Relaxed surfaces of Pd4ScNi2 (Cmmm)

Miller indices refer to the conventional cell with roughly a = 3.9 Å, b = 25.7 Å, c = 3.9 Å. A slab's termination, or an adsorbate's site, needn't be the most stable one. Unless it was free, the lattice is the bulk crystal's, which may come from another functional.

A (171) slab (20 Ni, 40 Pd and 10 Sc atoms, net moment 19.4 μB), relaxed in r2SCAN:
70
Lattice="5.5757 0 0 -1.3922 16.0645 0 0 0 24.2112" pbc="T T F"
Pd 0.002 0.027 7.527
Pd -0.009 13.647 7.511
Pd 2.798 13.647 7.511
Sc 2.789 0.021 7.616
Pd 1.401 2.489 7.59
Pd 4.173 2.487 7.589
Pd 2.788 4.927 7.711
Ni 4.192 11.418 7.744
Sc -0.005 4.918 7.811
Ni 1.384 11.428 7.755
Pd 1.403 7.359 7.909
Pd 4.183 7.357 7.908
Ni 0.005 9.493 7.997
Ni 2.786 9.509 7.997
Pd 1.394 0.802 9.817
Pd 4.181 0.801 9.817
Sc 2.789 3.222 9.841
Pd -0.001 12.019 9.809
Pd 2.793 12.003 9.8
Pd 1.398 14.439 9.779
Sc 4.184 14.446 9.757
Pd -0.004 3.231 9.909
Ni 1.387 9.802 9.871
Ni 4.19 9.802 9.892
Ni 0.013 7.847 10.035
Pd 1.392 5.652 10.056
Pd 4.185 5.672 10.069
Ni 2.778 7.842 10.071
Ni 4.194 8.142 11.978
Ni 1.386 8.164 12.002
Pd -0.002 10.367 11.995
Pd 2.792 10.363 11.991
Sc -0.002 1.555 12.144
Pd 2.788 1.57 12.123
Sc 1.398 12.817 12.067
Pd 4.183 12.801 12.088
Pd 0.001 15.218 12.106
Pd 2.789 15.218 12.106
Pd 1.397 4.004 12.216
Pd 4.179 4.008 12.22
Ni 0.01 6.207 12.209
Ni 2.777 6.229 12.233
Ni 4.193 6.529 14.14
Pd 2.786 8.7 14.142
Ni 1.382 6.524 14.176
Pd 0.003 8.719 14.155
Ni 0.008 4.569 14.341
Ni 2.781 4.569 14.32
Pd 1.399 11.14 14.302
Pd 1.396 2.352 14.402
Pd 4.178 2.368 14.411
Sc 4.182 11.149 14.37
Pd 0.001 13.569 14.394
Pd 2.79 13.571 14.395
Pd 4.181 15.997 14.432
Sc 1.395 15.989 14.454
Ni 1.39 4.878 16.215
Ni 4.185 4.862 16.214
Pd -0.008 7.012 16.302
Pd 2.788 7.014 16.303
Sc 1.4 9.454 16.4
Ni 0.012 2.943 16.456
Ni 2.779 2.953 16.467
Pd 4.182 9.444 16.5
Pd -0.006 11.882 16.621
Pd 2.798 11.884 16.623
Sc 4.182 14.35 16.596
Pd 1.404 0.724 16.7
Pd 4.173 0.725 16.7
Pd 1.393 14.344 16.684

A (010) slab (4 Ni, 8 Pd and 2 Sc atoms, net moment 3.6 μB), relaxed in r2SCAN with the first 6 atoms held:
14
Lattice="3.9423 0 0 0 3.943 0 0 0 25.678" pbc="T T F"
Pd 1.971 0 11.456
Pd 0 1.971 11.469
Ni 1.971 1.971 13.15
Ni 0 0 13.156
Ni 1.971 0 14.512
Ni 0 1.971 14.506
Pd 1.971 0 7.496
Pd 0 1.971 7.495
Sc 0 0 9.381
Pd 1.971 1.971 9.456
Pd 0 0 16.23
Pd 1.971 1.971 16.24
Sc 0 1.971 18.129
Pd 1.971 0 18.187

A (151) slab (20 Ni, 40 Pd and 10 Sc atoms, net moment 19.7 μB), relaxed in r2SCAN:
70
Lattice="5.5757 0 0 1.3952 14.5408 0 0 0 26.5633" pbc="T T F"
Pd 4.186 10.837 7.911
Pd 1.382 10.858 7.902
Ni 2.777 12.966 7.855
Ni 5.579 13.007 7.869
Pd 5.583 8.399 8.053
Sc 2.796 8.392 8.158
Pd 1.391 5.965 8.297
Pd 4.194 5.964 8.295
Pd 2.796 3.505 8.594
Sc 5.581 3.492 8.665
Pd 1.401 1.089 8.888
Pd 4.178 1.075 8.89
Ni 4.171 13.556 9.647
Ni 1.406 13.59 9.652
Ni 2.786 11.6 9.947
Ni 5.582 11.615 9.977
Pd 1.397 9.447 10.276
Pd 4.19 9.439 10.283
Sc 5.576 7.012 10.42
Pd 2.792 7.033 10.487
Pd 1.397 4.607 10.733
Pd 4.184 4.606 10.733
Sc 2.791 2.226 11.036
Pd 5.577 2.218 11.062
Pd 2.793 14.421 11.573
Pd 5.571 14.421 11.563
Ni 1.408 12.215 11.849
Ni 4.171 12.208 11.847
Ni 2.78 10.309 12.325
Ni 5.586 10.339 12.346
Pd 1.392 8.146 12.656
Pd 4.186 8.157 12.67
Sc 2.792 5.683 12.904
Pd 5.575 5.707 12.881
Pd 1.395 3.341 13.282
Pd 4.183 3.341 13.282
Pd 2.791 0.975 13.682
Sc 5.574 0.999 13.659
Pd 2.793 13.076 13.907
Pd 5.575 13.065 13.894
Ni 1.406 10.913 14.238
Ni 4.175 10.883 14.217
Ni 2.778 9.007 14.715
Ni 5.59 9.014 14.716
Pd 1.393 6.801 14.99
Pd 4.19 6.801 15
Pd 2.789 4.463 15.501
Sc 5.576 4.456 15.528
Pd 1.393 2.075 15.83
Pd 4.182 2.075 15.83
Pd 1.394 14.189 16.076
Sc 4.185 14.21 16.144
Pd 2.788 11.775 16.287
Pd 5.571 11.783 16.28
Ni 1.4 9.622 16.616
Ni 4.179 9.607 16.587
Ni 2.78 7.633 16.911
Ni 5.59 7.666 16.916
Pd 1.389 5.593 17.675
Pd 4.188 5.606 17.673
Sc 2.785 3.189 17.898
Pd 5.57 3.176 17.969
Pd 1.399 0.716 18.266
Pd 4.172 0.717 18.268
Sc 1.39 12.83 18.405
Pd 4.178 12.823 18.51
Ni 4.182 8.215 18.694
Ni 1.408 8.256 18.709
Pd 2.804 10.364 18.661
Pd 5.575 10.385 18.652

A (001) slab (12 Ni, 24 Pd and 6 Sc atoms, net moment 11.5 μB), relaxed in r2SCAN with the first 14 atoms held:
42
Lattice="3.943 0 0 -1.9715 12.7616 0 0 0 24.7557" pbc="T T F"
Pd 0 0 11.392
Pd 1.971 2.009 11.392
Pd 0 4.006 11.392
Ni 1.971 5.7 11.392
Ni 0 7.062 11.392
Pd 1.971 8.755 11.392
Pd 0 10.753 11.392
Pd 1.971 0 13.363
Sc 0 1.984 13.363
Pd 1.971 4.019 13.363
Ni 0 5.706 13.363
Ni 1.971 7.056 13.363
Pd 0 8.743 13.363
Sc 1.971 10.778 13.363
Pd 0 4.112 7.446
Pd 1.971 8.649 7.446
Pd 0 0 7.46
Pd 1.971 2.038 7.486
Pd 0 10.724 7.486
Ni 1.971 5.761 7.56
Ni 0 7.001 7.56
Sc 0 1.984 9.335
Sc 1.971 10.778 9.335
Pd 1.971 0 9.398
Pd 1.971 4.008 9.417
Pd 0 8.754 9.417
Ni 0 5.685 9.472
Ni 1.971 7.077 9.472
Pd 0 3.979 15.349
Ni 1.971 5.698 15.278
Ni 0 7.063 15.278
Pd 1.971 8.782 15.349
Pd 0 0 15.407
Pd 1.971 2.015 15.406
Pd 0 10.746 15.406
Ni 0 5.765 17.203
Ni 1.971 6.997 17.203
Pd 1.971 0 17.321
Sc 0 2.056 17.255
Pd 1.971 4.07 17.305
Pd 0 8.692 17.305
Sc 1.971 10.705 17.255
